Relaxed surfaces of Ru2BaCa2O7 (Cmc21)

Miller indices refer to the conventional cell with roughly a = 19.6 Å, b = 5.6 Å, c = 5.5 Å. A slab's termination, or an adsorbate's site, needn't be the most stable one. Unless it was free, the lattice is the bulk crystal's, which may come from another functional.

A (100) slab with H added as an adsorbate (2 Ba, 4 Ca, 1 H, 14 O and 4 Ru atoms, net moment 6.9 μB), relaxed in RPBE with the first 14 atoms held:
25
Lattice="5.6665 0 0 0 5.6861 0 0 0 23.8913" pbc="T T F"
O 2.678 1.793 6.644
O 5.511 3.893 6.644
Ca 0.27 1.58 6.953
Ca 3.103 4.106 6.953
O 4.442 0.209 8.249
O 1.609 5.477 8.249
Ru 2.827 1.417 8.576
Ru 5.66 4.269 8.576
O 1.205 2.643 8.79
O 4.038 3.043 8.79
O 2.831 1.188 10.696
Ba 5.534 1.444 10.696
Ba 2.7 4.242 10.696
O 5.664 4.498 10.696
O 4.133 2.886 12.596
Ru 2.756 1.366 12.737
O 1.311 2.78 12.777
Ru 5.627 4.292 12.82
O 4.232 0.045 13.058
O 1.405 5.651 13.327
Ca 5.472 1.646 14.29
Ca 2.977 4.077 14.286
O 5.384 3.939 14.772
O 3.017 1.773 14.945
H 2.532 1.161 15.521

A (100) slab with OH added as an adsorbate (2 Ba, 4 Ca, 1 H, 15 O and 4 Ru atoms, net moment 8.9 μB), relaxed in RPBE with the first 14 atoms held:
26
Lattice="5.6665 0 0 0 5.6861 0 0 0 23.8913" pbc="T T F"
O 2.678 1.793 6.644
O 5.511 3.893 6.644
Ca 0.27 1.58 6.953
Ca 3.103 4.106 6.953
O 4.442 0.209 8.249
O 1.609 5.477 8.249
Ru 2.827 1.417 8.576
Ru 5.66 4.269 8.576
O 1.205 2.643 8.79
O 4.038 3.043 8.79
O 2.831 1.188 10.696
Ba 5.534 1.444 10.696
Ba 2.7 4.242 10.696
O 5.664 4.498 10.696
O 4.08 3.003 12.472
O 1.238 2.663 12.557
Ru 2.859 1.479 12.828
Ru 5.636 4.197 12.867
O 1.59 5.5 13.123
O 4.426 0.17 13.215
O 2.773 1.939 14.648
O 5.469 3.748 14.676
Ca 2.967 4.335 14.696
Ca 0.485 1.252 14.753
O 1.644 5.51 16.198
H 1.152 4.981 16.844

A (100) slab (2 Ba, 4 Ca, 14 O and 4 Ru atoms, net moment 8 μB), relaxed in RPBE with the first 14 atoms held:
24
Lattice="5.6665 0 0 0 5.6861 0 0 0 23.8913" pbc="T T F"
O 2.678 1.793 6.644
O 5.511 3.893 6.644
Ca 0.27 1.58 6.953
Ca 3.103 4.106 6.953
O 4.442 0.209 8.249
O 1.609 5.477 8.249
Ru 2.827 1.417 8.576
Ru 5.66 4.269 8.576
O 1.205 2.643 8.79
O 4.038 3.043 8.79
O 2.831 1.188 10.696
Ba 5.534 1.444 10.696
Ba 2.7 4.242 10.696
O 5.664 4.498 10.696
O 1.209 2.643 12.604
O 4.042 3.041 12.603
Ru 2.83 1.415 12.816
Ru 5.663 4.267 12.817
O 4.445 0.207 13.141
O 1.611 5.477 13.144
Ca 0.271 1.58 14.441
Ca 3.101 4.1 14.439
O 2.684 1.791 14.749
O 5.518 3.893 14.746
